Relaxed surfaces of S2Ta2P11Ni7Mo3 (P3m1)

Miller indices refer to the conventional cell with roughly a = 3.4 Å, c = 35.9 Å. A slab's termination, or an adsorbate's site, needn't be the most stable one. Unless it was free, the lattice is the bulk crystal's, which may come from another functional.

A (0001) slab (3 Mo, 7 Ni, 11 P, 2 S and 2 Ta atoms), relaxed in r2SCAN with the first 19 atoms held:
25
Lattice="3.3585 0 0 -1.6793 2.9085 0 0 0 47.6208" pbc="T T F"
Ni 0 0 11.813
P 1.679 0.97 13.015
Ni 0 0 14.292
P 0 1.939 15.514
Mo 0 0 17.048
P 0 1.939 18.568
Ni 0 0 19.812
P 1.679 0.97 21.056
Mo 0 0 22.576
P 1.679 0.97 24.112
Ni 0 0 25.329
P 0 1.939 26.575
Ni 0 0 27.826
P 1.679 0.97 29.045
Mo 0 0 30.573
P 1.679 0.97 32.103
Ni 0 0 33.327
P 0 1.939 34.606
Ni 0 0 35.807
S 0 1.939 7.447
Ta 0 0 8.995
P 0 1.939 10.62
P 1.679 0.97 37.001
Ta 0 0 38.625
S 1.679 0.97 40.173
